Relaxed structures: Fm-3m Al(110) on P-3m1 La2O2S(0001)

5 cells of Al(110) on 4 of La2O2S(0001), with [001] along [11-20]; the film is strained by +1.6% and −0.4% in the plane and −0.4% along its normal. The learned potential PET-MAD placed the film on the substrate, for up to three pairs of terminations. DFT then relaxed up to 6 Å on each side of the interface, with the rest of the substrate held and the rest of the film rigid, and the same atoms of each slab alone.

The interface (Al45La24O24S12), relaxed in r2SCAN+rVV10:
105
Lattice="4.0424 0 0 0 14.0033 0 0 0 46.08" pbc="T T F"
O 4.037 2.33 6.936
O 2.016 5.831 6.936
O 4.037 9.332 6.936
O 2.016 12.833 6.936
La 2.015 1.164 7.504
La 4.036 4.665 7.504
La 2.015 8.166 7.504
La 4.036 11.666 7.504
S 4.037 0.001 9.472
S 2.016 3.501 9.472
S 4.037 7.002 9.472
S 2.016 10.503 9.472
La 4.035 2.331 11.429
La 2.014 5.832 11.429
La 4.035 9.332 11.429
La 2.014 12.833 11.429
O 2.021 1.167 12.061
O 0 4.668 12.061
O 2.021 8.169 12.061
O 0 11.669 12.061
O 0 2.334 13.841
O 2.021 5.835 13.841
O 0 9.336 13.841
O 2.021 12.836 13.841
La 2.021 1.167 14.475
La 0 4.668 14.475
La 2.021 8.169 14.475
La 0 11.669 14.475
S 0 0 16.417
S 2.021 3.501 16.417
S 0 7.002 16.417
S 2.021 10.502 16.417
La 0 2.334 18.358
La 2.021 5.835 18.358
La 0 9.336 18.358
La 2.021 12.836 18.358
O 2.021 1.167 18.992
O 0 4.668 18.992
O 2.021 8.169 18.992
O 0 11.669 18.992
O 0 2.334 20.772
O 2.021 5.835 20.772
O 0 9.336 20.772
O 2.021 12.836 20.772
La 2.036 1.178 21.41
La 4.029 4.656 21.434
La 2.013 8.164 21.403
La 0.008 11.673 21.386
S 0.094 0.016 23.347
S 2.025 10.503 23.328
S 1.95 3.409 23.377
S 4.004 7.077 23.36
La 2.296 12.822 25.177
La 1.931 5.753 25.282
La 3.952 9.373 25.277
La 3.896 2.427 25.477
O 3.929 4.685 25.559
O 0.377 11.637 25.988
O 1.81 0.889 26.057
O 1.901 8.371 26.05
Al 1.557 0.589 27.849
Al 1.063 11.579 27.764
Al 1.636 8.65 27.863
Al 1.621 3.391 28.153
Al 1.537 6.028 28.429
Al 3.366 10.24 29.212
Al 3.377 13.056 29.197
Al 3.6 1.847 29.268
Al 3.572 7.509 29.432
Al 3.584 4.647 29.586
Al 1.473 0.422 30.767
Al 1.463 8.921 30.826
Al 1.45 11.675 30.751
Al 1.533 3.201 30.903
Al 1.527 6.103 31.036
Al 3.507 10.316 32.242
Al 3.518 13.051 32.23
Al 3.513 1.82 32.253
Al 3.539 4.639 32.334
Al 3.515 7.519 32.313
Al 1.497 0.47 33.743
Al 1.497 3.271 33.743
Al 1.497 6.072 33.743
Al 1.497 8.873 33.743
Al 1.497 11.673 33.743
Al 3.517 1.868 35.177
Al 3.517 4.669 35.177
Al 3.517 7.469 35.177
Al 3.517 10.27 35.177
Al 3.517 13.071 35.177
Al 1.497 0.466 36.537
Al 1.497 3.267 36.537
Al 1.497 6.067 36.537
Al 1.497 8.868 36.537
Al 1.497 11.669 36.537
Al 3.518 1.859 38.007
Al 3.518 4.66 38.007
Al 3.518 7.46 38.007
Al 3.518 10.261 38.007
Al 3.518 13.062 38.007
Al 1.497 0.456 39.304
Al 1.497 3.257 39.304
Al 1.497 6.058 39.304
Al 1.497 8.858 39.304
Al 1.497 11.659 39.304

The strained slab of Fm-3m Al(110) alone (Al45), relaxed in r2SCAN+rVV10:
45
Lattice="4.0424 0 0 0 14.0033 0 0 0 25.6" pbc="T T F"
Al 1.487 0.462 7.141
Al 1.487 3.263 7.141
Al 1.487 6.064 7.141
Al 1.487 8.864 7.141
Al 1.487 11.665 7.141
Al 3.508 1.863 8.452
Al 3.508 4.664 8.452
Al 3.508 7.464 8.452
Al 3.508 10.265 8.452
Al 3.508 13.066 8.452
Al 1.487 0.464 9.937
Al 1.487 3.264 9.937
Al 1.487 6.065 9.937
Al 1.487 8.866 9.937
Al 1.487 11.666 9.937
Al 3.508 1.865 11.34
Al 3.508 4.666 11.34
Al 3.508 7.466 11.34
Al 3.508 10.267 11.34
Al 3.508 13.068 11.34
Al 1.487 0.466 12.794
Al 1.487 3.267 12.794
Al 1.487 6.068 12.794
Al 1.487 8.868 12.794
Al 1.487 11.669 12.794
Al 3.507 1.864 14.228
Al 3.507 4.664 14.228
Al 3.507 7.465 14.228
Al 3.507 10.266 14.228
Al 3.507 13.066 14.228
Al 1.487 0.462 15.588
Al 1.487 3.263 15.588
Al 1.487 6.063 15.588
Al 1.487 8.864 15.588
Al 1.487 11.665 15.588
Al 3.508 1.855 17.058
Al 3.508 4.655 17.058
Al 3.508 7.456 17.058
Al 3.508 10.257 17.058
Al 3.508 13.057 17.058
Al 1.486 0.452 18.356
Al 1.486 3.253 18.356
Al 1.486 6.054 18.356
Al 1.486 8.854 18.356
Al 1.486 11.655 18.356
